Relaxed point defects in Zr3Sn7O20 (P2/c)

Each is one defect in a periodic cell, named by the atoms that it adds and removes. Nearby atoms may have rearranged, and its site needn't be the most stable one. Unless it was free, the lattice is the bulk crystal's, which may come from another functional.

Sn in place of one O atom (O159Sn57Zr24, charge +4), loosely relaxed in r2SCAN:
240
Lattice="0 11.4716 0 0.0404 5.7358 -10.4876 -24.0839 0 0.0497" pbc="T T T"
O -1.292 8.015 -10.159
O -5.855 10.885 -10.182
O -10.663 11.04 -10.198
O -1.292 13.746 -10.16
O -15.505 16.411 -10.157
O -5.862 16.645 -10.198
O -6.098 7.996 -10.085
O -1.065 10.861 -10.08
O -10.865 13.73 -10.077
O -6.068 13.751 -10.073
O -1.069 16.598 -10.071
O -15.805 7.909 -10.015
O -15.347 10.593 -9.966
O -15.772 13.604 -10.03
O -20.51 13.735 -9.961
O -10.734 16.604 -10.038
O -20.515 7.995 -9.948
O -10.989 7.966 -9.928
O -20.309 10.826 -9.911
O -20.345 16.576 -9.934
Sn -4.741 6.708 -9.268
Sn -2.393 9.567 -9.257
Sn -4.741 12.433 -9.263
Sn -2.394 15.297 -9.255
Sn -14.436 6.311 -9.194
Zr 0.018 6.759 -9.177
Zr -7.153 9.627 -9.214
Zr -17.197 9.702 -9.203
Sn -14.381 12.461 -9.18
Sn -9.524 12.504 -9.162
Zr 0.019 12.489 -9.176
Sn -11.944 15.236 -9.161
Zr -7.135 15.391 -9.196
Sn -9.586 6.659 -9.118
Sn -14.28 8.948 -9.06
Sn -11.535 9.743 -9.109
Zr -16.914 15.271 -9.085
Sn -19.294 6.672 -9.041
Sn -21.647 9.554 -9.037
Sn -19.318 12.438 -9.012
Sn -21.649 15.297 -9.04
O -3.667 5.133 -8.37
O -3.507 8.013 -8.351
O -3.667 10.866 -8.36
O -8.325 7.992 -8.291
O -13.247 10.643 -8.298
O -8.62 10.816 -8.285
O -13.048 13.651 -8.258
O -8.27 13.748 -8.27
O -3.501 13.739 -8.35
O -13.269 4.991 -8.207
O -22.945 5.13 -8.212
O -8.549 5.112 -8.212
O -17.941 8.028 -8.239
O -22.948 10.859 -8.214
O -22.717 13.734 -8.153
O -17.936 13.685 -8.18
O -18.149 5.134 -8.123
O -22.717 7.997 -8.146
O -18.17 10.936 -8.021
O -5.876 6.33 -7.575
O -5.89 12.053 -7.574
O -1.078 6.358 -7.454
O -6.112 9.23 -7.47
O -1.305 9.207 -7.54
O -15.633 9.266 -7.502
O -10.775 11.998 -7.502
O -1.074 12.091 -7.455
O -1.304 14.941 -7.539
O -6.082 14.967 -7.457
O -15.519 6.251 -7.447
O -10.791 6.319 -7.445
O -15.402 12.062 -7.448
O -15.71 14.901 -7.406
O -10.879 14.904 -7.421
O -20.336 6.348 -7.302
O -10.885 9.144 -7.342
O -20.515 9.199 -7.332
O -20.378 12.077 -7.294
O -20.515 14.925 -7.341
Zr 0.006 4.726 -6.558
Sn -4.741 4.794 -6.648
Zr -7.168 7.587 -6.582
Sn -2.404 7.658 -6.637
Sn -4.757 10.516 -6.648
Zr 0.012 10.456 -6.552
Zr -7.134 13.339 -6.562
Sn -2.402 13.388 -6.635
Sn -14.414 4.689 -6.481
Sn -9.611 4.746 -6.494
Zr -16.87 7.544 -6.484
Sn -9.567 10.549 -6.477
Sn -11.959 13.366 -6.511
Sn -19.285 4.752 -6.415
Sn -21.649 7.642 -6.426
Sn -11.896 7.58 -6.373
Sn -19.33 10.506 -6.365
Sn -14.39 10.568 -6.412
Zr -16.842 13.277 -6.441
Sn -21.663 13.384 -6.421
O -8.292 3.485 -5.653
O -3.507 3.481 -5.733
O -13.34 6.378 -5.694
O -8.584 6.376 -5.652
O -3.675 6.358 -5.743
O -13.083 9.187 -5.668
O -8.304 9.231 -5.661
O -3.515 9.213 -5.73
O -3.681 12.089 -5.75
O -13.086 3.447 -5.601
O -17.904 3.478 -5.596
O -22.951 6.347 -5.589
O -17.898 9.224 -5.641
O -22.96 12.083 -5.587
O -13.271 12.096 -5.6
O -8.551 12.124 -5.619
O -22.732 3.477 -5.537
O -18.144 6.316 -5.507
O -22.723 9.21 -5.531
O -18.171 12.05 -5.462
O -5.879 5.165 -4.953
O -1.312 8.011 -4.921
O -5.881 10.898 -4.949
O -1.317 13.743 -4.915
O -15.483 5.145 -4.8
O -1.086 5.123 -4.832
O -10.756 5.168 -4.815
O -15.718 8.022 -4.828
O -6.109 7.997 -4.845
O -15.519 10.921 -4.792
O -10.734 10.892 -4.807
O -1.089 10.859 -4.833
O -10.906 13.738 -4.778
O -6.076 13.731 -4.834
O -15.706 13.753 -4.758
O -20.346 5.111 -4.686
O -20.525 8.017 -4.723
O -10.872 8.034 -4.732
O -20.368 10.852 -4.65
O -20.536 13.748 -4.718
Sn -2.415 3.826 -4.014
Zr -7.133 3.881 -3.96
Sn -4.762 6.703 -4.025
Sn -2.41 9.558 -4.014
Sn -4.743 12.424 -4.02
Sn -11.974 3.834 -3.885
Zr -16.869 3.92 -3.85
Sn -9.57 6.717 -3.891
Sn -14.413 6.751 -3.943
Zr -0.005 6.752 -3.936
Zr -16.897 9.646 -3.864
Sn -11.983 9.597 -3.89
Zr -7.168 9.644 -3.947
Sn -9.613 12.449 -3.868
Sn -14.389 12.497 -3.877
Zr -0.005 12.49 -3.929
Sn -21.674 3.823 -3.814
Sn -19.311 6.701 -3.816
Sn -21.679 9.556 -3.794
Sn -19.321 12.446 -3.782
O -3.52 2.27 -3.106
O -8.517 5.139 -3.052
O -3.691 5.126 -3.123
O -13.28 5.164 -3.059
O -3.517 8.002 -3.109
O -13.312 10.863 -3.062
O -3.676 10.864 -3.118
O -17.945 2.266 -3
O -8.32 2.276 -3.035
O -22.959 5.129 -2.97
O -17.964 7.999 -3.011
O -13.124 8.025 -3.021
O -8.297 8.015 -3.038
O -22.975 10.86 -2.965
O -8.556 10.876 -2.98
O -22.741 2.262 -2.907
O -13.13 2.313 -2.939
O -18.158 5.189 -2.855
O -22.738 7.992 -2.909
O -18.154 10.913 -2.841
O -1.322 3.471 -2.296
O -5.882 6.332 -2.321
O -1.321 9.201 -2.295
O -5.886 12.067 -2.327
O -6.123 3.488 -2.196
O -15.515 6.335 -2.219
O -10.714 6.356 -2.211
O -1.093 6.353 -2.208
O -15.76 9.153 -2.182
O -10.944 9.23 -2.162
O -6.094 9.242 -2.223
O -15.496 12.036 -2.204
O -10.751 12.089 -2.16
O -1.1 12.09 -2.206
O -20.556 3.467 -2.109
O -15.738 3.468 -2.119
O -10.953 3.502 -2.11
O -20.552 9.205 -2.091
O -20.364 12.099 -2.051
O -20.34 6.396 -2.049
Sn -2.42 1.923 -1.389
Sn -14.396 4.802 -1.402
Sn -9.548 4.799 -1.353
Sn -4.769 4.786 -1.399
Sn -2.421 7.652 -1.39
Sn -14.397 10.405 -1.388
Sn -4.757 10.53 -1.398
Zr -16.913 1.758 -1.316
Zr -7.192 1.829 -1.335
Sn -12.015 1.888 -1.252
Zr -0.006 4.72 -1.311
Zr -16.936 7.539 -1.274
Sn -12.006 7.624 -1.306
Zr -7.151 7.614 -1.333
Sn -9.634 10.502 -1.259
Zr -0.016 10.46 -1.305
Sn -21.676 1.911 -1.177
Sn -19.358 4.786 -1.206
Sn -21.685 7.657 -1.179
Sn -19.319 10.497 -1.169
O -3.695 0.626 -0.496
O -3.53 3.478 -0.485
O -3.697 6.355 -0.495
O -3.525 9.216 -0.487
O -13.345 0.555 -0.433
O -8.583 0.614 -0.36
O -18.046 3.419 -0.431
O -8.37 3.471 -0.416
O -13.347 6.33 -0.402
O -8.495 6.349 -0.388
O -17.997 9.145 -0.358
O -13.14 9.155 -0.377
O -8.323 9.226 -0.404
O -22.98 0.614 -0.346
O -22.739 3.477 -0.284
O -13.112 3.533 -0.299
O -22.966 6.344 -0.345
O -22.75 9.211 -0.28
O -18.17 0.554 -0.235
O -18.08 6.156 -0.136

Sn in place of one O atom (O159Sn57Zr24, charge +6), loosely relaxed in r2SCAN:
240
Lattice="0 11.4716 0 0.0404 5.7358 -10.4876 -24.0839 0 0.0497" pbc="T T T"
O -1.276 8.012 -10.186
O -5.857 10.867 -10.189
O -1.288 13.738 -10.169
O -5.859 16.613 -10.2
O -6.086 7.975 -10.079
O -1.056 10.837 -10.061
O -10.693 10.893 -10.083
O -6.071 13.719 -10.091
O -15.739 13.751 -10.067
O -15.447 16.614 -10.105
O -10.726 16.586 -10.059
O -1.054 16.583 -10.059
O -20.481 7.99 -9.961
O -15.46 10.865 -10.031
O -20.529 13.749 -10.001
O -10.927 13.699 -10.018
O -20.359 16.546 -9.998
O -15.707 7.938 -9.894
O -11.018 7.928 -9.907
O -20.294 10.82 -9.892
Sn -14.238 6.666 -9.423
Sn -4.743 6.679 -9.272
Sn -2.405 9.545 -9.258
Sn -4.749 12.409 -9.27
Sn -2.412 15.281 -9.266
Sn -19.274 6.598 -9.179
Sn -9.554 6.666 -9.17
Zr -0.005 6.743 -9.193
Zr -7.153 9.615 -9.203
Sn -11.945 9.666 -9.172
Sn -14.347 12.543 -9.249
Zr 0.007 12.472 -9.2
Sn -11.971 15.293 -9.155
Zr -7.142 15.35 -9.203
Zr -16.901 15.375 -9.213
Zr -16.866 9.687 -9.122
Sn -9.563 12.446 -9.147
Sn -19.268 12.481 -9.099
Sn -21.686 15.288 -9.083
Sn -21.61 9.552 -9.033
O -3.66 5.116 -8.365
O -3.487 7.98 -8.363
O -3.66 10.848 -8.36
O -3.499 13.715 -8.368
O -17.937 7.942 -8.278
O -8.33 7.989 -8.286
O -8.546 10.847 -8.251
O -13.26 10.948 -8.303
O -8.296 13.732 -8.281
O -8.513 5.123 -8.235
O -22.911 5.15 -8.188
O -13.414 5.157 -8.228
O -22.661 7.992 -8.164
O -22.899 10.845 -8.195
O -22.751 13.757 -8.167
O -17.935 13.767 -8.228
O -13.139 13.83 -8.169
O -18.189 5.128 -8.132
O -18.138 10.938 -8.09
O -13.368 7.908 -8.043
O -5.867 6.309 -7.575
O -1.279 9.178 -7.554
O -5.872 12.036 -7.573
O -1.315 14.92 -7.554
O -10.745 6.243 -7.506
O -6.101 9.199 -7.465
O -10.723 12.054 -7.452
O -1.066 12.077 -7.458
O -15.45 12.28 -7.51
O -6.085 14.936 -7.468
O -1.055 6.353 -7.449
O -10.964 9.232 -7.436
O -15.643 9.456 -7.35
O -20.41 12.203 -7.395
O -10.89 14.973 -7.436
O -15.809 15.111 -7.427
O -20.219 6.504 -7.252
O -20.565 14.989 -7.346
O -20.346 9.193 -7.245
Sn -4.757 4.77 -6.651
Sn -4.757 10.495 -6.652
Zr -0.039 4.692 -6.565
Zr -7.163 7.563 -6.595
Sn -2.411 7.639 -6.638
Zr -0.018 10.471 -6.567
Sn -14.315 10.907 -6.565
Zr -7.15 13.302 -6.583
Sn -2.425 13.369 -6.647
Sn -14.308 4.491 -6.498
Sn -9.562 4.744 -6.512
Sn -11.752 7.598 -6.549
Sn -9.577 10.517 -6.52
Zr -16.869 13.406 -6.479
Sn -11.856 13.408 -6.516
Sn -19.279 4.693 -6.387
Sn -21.796 7.593 -6.401
Zr -18.687 7.895 -6.444
Sn -14.708 8.037 -6.41
Sn -19.358 10.824 -6.399
Sn -21.717 13.437 -6.425
O -13.471 6.503 -5.788
O -8.296 3.46 -5.662
O -3.514 3.459 -5.744
O -3.671 6.332 -5.744
O -8.336 9.187 -5.676
O -3.5 9.196 -5.74
O -13.212 9.256 -5.733
O -3.67 12.057 -5.747
O -12.97 3.461 -5.559
O -8.597 6.367 -5.645
O -22.67 9.228 -5.557
O -17.983 9.499 -5.558
O -22.954 12.085 -5.59
O -8.538 12.067 -5.618
O -13.208 12.22 -5.558
O -22.764 3.482 -5.507
O -17.886 3.522 -5.529
O -22.976 6.291 -5.545
O -18.199 12.24 -5.476
O -18.17 6.273 -5.433
O -5.887 5.139 -4.953
O -5.876 10.863 -4.951
O -15.397 5.097 -4.872
O -20.36 7.963 -4.859
O -6.113 7.968 -4.855
O -1.291 8.002 -4.934
O -15.473 10.938 -4.853
O -6.09 13.706 -4.85
O -1.318 13.732 -4.938
O -1.1 5.107 -4.831
O -10.794 5.183 -4.846
O -10.953 7.989 -4.777
O -10.763 10.844 -4.839
O -1.072 10.841 -4.828
O -10.833 13.744 -4.769
O -15.65 13.781 -4.792
O -20.375 5.105 -4.681
O -15.657 7.919 -4.709
O -20.38 10.939 -4.656
O -20.533 13.785 -4.736
Sn -2.437 3.805 -4.022
Zr -7.152 3.855 -3.953
Sn -4.77 6.678 -4.031
Sn -2.417 9.543 -4.019
Zr -7.176 9.605 -3.975
Sn -4.76 12.403 -4.033
Sn -9.59 6.679 -3.883
Zr -0.061 6.723 -3.892
Sn -11.99 9.563 -3.89
Sn -9.579 12.398 -3.886
Zr -0.022 12.493 -3.938
Sn -21.69 3.822 -3.786
Sn -11.888 3.809 -3.835
Zr -16.796 3.911 -3.799
Sn -14.38 6.571 -3.761
Sn -21.662 9.594 -3.824
Zr -16.824 9.704 -3.825
Sn -14.369 12.499 -3.848
Sn -19.32 6.604 -3.684
Sn -19.312 12.528 -3.741
O -3.523 2.245 -3.121
O -3.688 5.113 -3.121
O -3.509 7.977 -3.123
O -13.336 10.809 -3.069
O -3.672 10.847 -3.12
O -8.301 2.234 -3.042
O -13.275 5.046 -2.968
O -8.558 5.092 -3.027
O -22.656 7.947 -3.012
O -17.914 7.972 -3.045
O -13.119 7.965 -3.019
O -8.323 7.982 -3.046
O -8.558 10.82 -3.003
O -22.965 10.853 -2.966
O -22.736 2.246 -2.901
O -17.88 2.26 -2.939
O -13.061 2.274 -2.948
O -22.975 5.111 -2.939
O -18.155 10.908 -2.907
O -18.154 5.111 -2.811
O -1.319 3.438 -2.317
O -5.888 6.311 -2.327
O -1.291 9.151 -2.321
O -5.88 12.047 -2.331
O -6.109 3.468 -2.21
O -15.553 6.194 -2.177
O -10.735 6.313 -2.201
O -1.102 6.32 -2.177
O -20.513 9.138 -2.177
O -15.733 9.152 -2.171
O -10.95 9.198 -2.168
O -6.109 9.211 -2.236
O -15.482 12.02 -2.187
O -10.733 12.04 -2.2
O -1.102 12.075 -2.211
O -20.515 3.412 -2.103
O -15.679 3.401 -2.1
O -10.891 3.481 -2.094
O -20.382 6.296 -2.006
O -20.356 12.084 -2.044
Sn -2.443 1.905 -1.401
Sn -4.775 4.771 -1.403
Sn -2.44 7.635 -1.392
Sn -14.383 10.396 -1.353
Sn -4.776 10.508 -1.411
Zr -7.171 1.827 -1.336
Sn -11.913 1.891 -1.271
Zr -0.026 4.666 -1.294
Sn -9.56 4.787 -1.269
Zr -16.902 7.514 -1.281
Sn -11.97 7.612 -1.286
Zr -7.164 7.588 -1.342
Sn -9.618 10.474 -1.279
Zr -0.044 10.454 -1.326
Zr -16.835 1.788 -1.225
Sn -21.692 1.893 -1.174
Sn -14.382 4.684 -1.224
Sn -21.708 7.625 -1.213
Sn -19.324 10.451 -1.248
Sn -19.313 4.693 -1.133
O -13.211 0.509 -0.522
O -3.687 0.595 -0.497
O -3.525 3.464 -0.494
O -3.693 6.33 -0.494
O -3.518 9.207 -0.507
O -8.578 0.594 -0.401
O -8.34 3.446 -0.412
O -22.976 6.327 -0.352
O -13.313 6.323 -0.433
O -8.538 6.346 -0.374
O -13.16 9.134 -0.354
O -17.993 9.157 -0.419
O -8.333 9.194 -0.417
O -18.123 0.472 -0.291
O -22.972 0.591 -0.337
O -17.914 3.436 -0.324
O -13.171 3.356 -0.269
O -22.715 3.463 -0.267
O -22.748 9.201 -0.342
O -18.161 6.268 -0.25

Sn in place of one O atom (O159Sn57Zr24, charge +3, atomic moments summing to 0.8 μB), loosely relaxed in r2SCAN:
240
Lattice="0 11.4716 0 0.0404 5.7358 -10.4876 -24.0839 0 0.0497" pbc="T T T"
O -1.29 8.016 -10.162
O -5.846 10.88 -10.179
O -10.659 10.988 -10.152
O -1.29 13.747 -10.163
O -5.852 16.637 -10.194
O -6.085 7.994 -10.094
O -1.065 10.862 -10.082
O -10.865 13.715 -10.076
O -6.065 13.743 -10.079
O -15.5 16.438 -10.148
O -1.069 16.599 -10.073
O -10.944 7.941 -9.973
O -15.878 7.998 -10.038
O -15.356 10.615 -9.97
O -15.769 13.615 -10.022
O -20.512 13.737 -9.96
O -10.717 16.579 -10.034
O -20.526 7.995 -9.947
O -20.328 10.841 -9.919
O -20.354 16.58 -9.938
Sn -4.741 6.705 -9.269
Sn -2.392 9.568 -9.259
Sn -4.741 12.431 -9.265
Sn -2.393 15.297 -9.257
Sn -14.395 6.318 -9.181
Zr 0.019 6.761 -9.178
Zr -7.155 9.624 -9.212
Zr -17.193 9.692 -9.236
Sn -14.384 12.455 -9.17
Sn -9.533 12.483 -9.153
Zr 0.019 12.491 -9.178
Sn -11.942 15.223 -9.157
Zr -7.141 15.384 -9.202
Sn -9.577 6.65 -9.122
Sn -14.275 8.933 -9.065
Sn -11.554 9.681 -9.052
Zr -16.895 15.288 -9.079
Sn -19.296 6.675 -9.043
Sn -21.648 9.557 -9.04
Sn -19.311 12.442 -9.014
Sn -21.647 15.298 -9.04
O -3.66 5.134 -8.368
O -3.5 8.01 -8.356
O -3.66 10.868 -8.359
O -3.496 13.738 -8.355
O -8.299 7.983 -8.299
O -13.301 10.685 -8.28
O -8.562 10.846 -8.261
O -13.048 13.647 -8.252
O -8.269 13.746 -8.276
O -13.262 4.97 -8.194
O -22.948 5.13 -8.215
O -8.528 5.11 -8.208
O -17.96 8.032 -8.237
O -22.951 10.861 -8.217
O -22.718 13.735 -8.154
O -17.939 13.696 -8.182
O -18.161 5.134 -8.129
O -22.722 8.001 -8.145
O -18.179 10.927 -8.033
O -5.865 6.334 -7.57
O -5.872 12.063 -7.566
O -1.078 6.358 -7.456
O -6.098 9.229 -7.473
O -1.303 9.207 -7.543
O -15.636 9.254 -7.505
O -10.758 12.007 -7.479
O -1.074 12.091 -7.456
O -1.301 14.94 -7.542
O -6.074 14.968 -7.465
O -15.545 6.226 -7.428
O -10.763 6.311 -7.444
O -15.437 12.072 -7.442
O -15.713 14.901 -7.396
O -10.871 14.9 -7.42
O -20.348 6.348 -7.308
O -20.524 9.205 -7.331
O -10.769 9.164 -7.298
O -20.38 12.078 -7.299
O -20.521 14.93 -7.338
Zr 0.006 4.726 -6.56
Sn -4.742 4.795 -6.648
Zr -7.168 7.588 -6.576
Sn -2.403 7.658 -6.639
Sn -4.755 10.518 -6.648
Zr 0.011 10.454 -6.553
Zr -7.136 13.346 -6.567
Sn -2.402 13.388 -6.638
Sn -14.415 4.693 -6.472
Sn -9.613 4.753 -6.495
Zr -16.861 7.544 -6.498
Sn -9.533 10.564 -6.46
Sn -11.956 13.367 -6.507
Sn -19.286 4.759 -6.418
Sn -21.65 7.645 -6.427
Sn -11.923 7.62 -6.439
Sn -19.324 10.508 -6.368
Sn -14.403 10.581 -6.414
Zr -16.845 13.286 -6.44
Sn -21.661 13.384 -6.423
O -8.285 3.49 -5.659
O -3.503 3.482 -5.737
O -13.334 6.372 -5.686
O -3.668 6.356 -5.742
O -13.095 9.218 -5.653
O -8.269 9.232 -5.652
O -3.508 9.215 -5.734
O -3.673 12.088 -5.747
O -13.089 3.446 -5.598
O -17.918 3.484 -5.597
O -22.954 6.348 -5.592
O -8.569 6.372 -5.639
O -17.904 9.227 -5.637
O -22.962 12.084 -5.59
O -13.278 12.108 -5.599
O -8.528 12.132 -5.597
O -22.736 3.476 -5.539
O -18.154 6.326 -5.516
O -22.728 9.21 -5.529
O -18.18 12.057 -5.468
O -5.872 5.16 -4.949
O -1.31 8.012 -4.923
O -5.871 10.895 -4.943
O -1.315 13.745 -4.918
O -15.49 5.139 -4.788
O -1.086 5.125 -4.834
O -10.743 5.15 -4.804
O -15.727 8.017 -4.824
O -6.093 7.996 -4.843
O -15.536 10.925 -4.792
O -10.716 10.891 -4.789
O -1.089 10.859 -4.835
O -10.9 13.736 -4.775
O -6.074 13.737 -4.836
O -15.715 13.752 -4.753
O -20.356 5.118 -4.692
O -20.529 8.019 -4.722
O -10.9 8.012 -4.75
O -20.377 10.856 -4.658
O -20.543 13.746 -4.716
Sn -2.413 3.827 -4.016
Zr -7.145 3.889 -3.956
Sn -4.76 6.7 -4.024
Sn -2.411 9.559 -4.016
Sn -4.747 12.427 -4.022
Sn -11.977 3.829 -3.886
Sn -14.408 6.747 -3.945
Sn -9.59 6.717 -3.894
Zr -0.004 6.756 -3.937
Zr -16.894 9.641 -3.865
Sn -11.984 9.587 -3.897
Zr -7.162 9.641 -3.938
Sn -9.613 12.447 -3.859
Sn -14.393 12.491 -3.879
Zr -0.005 12.491 -3.932
Sn -21.676 3.825 -3.818
Zr -16.875 3.917 -3.85
Sn -19.306 6.705 -3.821
Sn -21.677 9.558 -3.795
Sn -19.32 12.444 -3.783
O -3.516 2.268 -3.11
O -3.684 5.126 -3.121
O -13.283 5.159 -3.058
O -3.512 8 -3.112
O -13.318 10.856 -3.066
O -3.672 10.866 -3.118
O -17.958 2.267 -3
O -13.128 2.303 -2.951
O -8.315 2.277 -3.036
O -22.964 5.131 -2.974
O -8.524 5.143 -3.034
O -17.968 7.999 -3.002
O -13.132 8.022 -3.012
O -8.297 8.009 -3.043
O -22.977 10.861 -2.968
O -8.543 10.875 -2.973
O -22.747 2.263 -2.909
O -18.173 5.189 -2.865
O -22.742 7.996 -2.908
O -18.166 10.903 -2.849
O -1.32 3.471 -2.299
O -5.879 6.329 -2.32
O -1.32 9.202 -2.297
O -5.88 12.067 -2.324
O -6.116 3.486 -2.203
O -15.518 6.341 -2.218
O -10.717 6.35 -2.199
O -1.092 6.355 -2.211
O -15.763 9.161 -2.174
O -10.942 9.219 -2.166
O -6.085 9.231 -2.217
O -15.503 12.041 -2.204
O -10.742 12.081 -2.158
O -1.1 12.09 -2.208
O -20.571 3.474 -2.11
O -15.757 3.475 -2.128
O -10.954 3.497 -2.115
O -20.355 6.401 -2.061
O -20.557 9.21 -2.088
O -20.372 12.097 -2.055
Sn -2.42 1.922 -1.392
Sn -14.404 4.797 -1.403
Sn -4.771 4.783 -1.4
Sn -2.421 7.651 -1.392
Sn -14.393 10.412 -1.381
Sn -4.758 10.528 -1.399
Zr -16.908 1.771 -1.306
Zr -7.196 1.828 -1.334
Sn -12.017 1.88 -1.259
Zr -0.007 4.72 -1.314
Sn -9.567 4.791 -1.334
Zr -16.925 7.551 -1.266
Sn -12.015 7.619 -1.302
Zr -7.163 7.601 -1.334
Sn -9.636 10.492 -1.262
Zr -0.016 10.459 -1.307
Sn -21.678 1.913 -1.181
Sn -19.373 4.801 -1.214
Sn -21.686 7.661 -1.178
Sn -19.316 10.499 -1.167
O -13.319 0.521 -0.461
O -3.689 0.623 -0.496
O -3.524 3.48 -0.49
O -3.692 6.352 -0.496
O -3.521 9.217 -0.49
O -8.563 0.594 -0.359
O -18.092 3.427 -0.444
O -8.355 3.469 -0.422
O -13.35 6.322 -0.401
O -8.498 6.342 -0.381
O -13.143 9.148 -0.372
O -8.319 9.215 -0.412
O -22.984 0.616 -0.35
O -22.745 3.478 -0.285
O -13.155 3.499 -0.332
O -22.97 6.346 -0.349
O -22.754 9.212 -0.278
O -17.993 9.157 -0.35
O -18.182 0.559 -0.24
O -18.09 6.168 -0.146
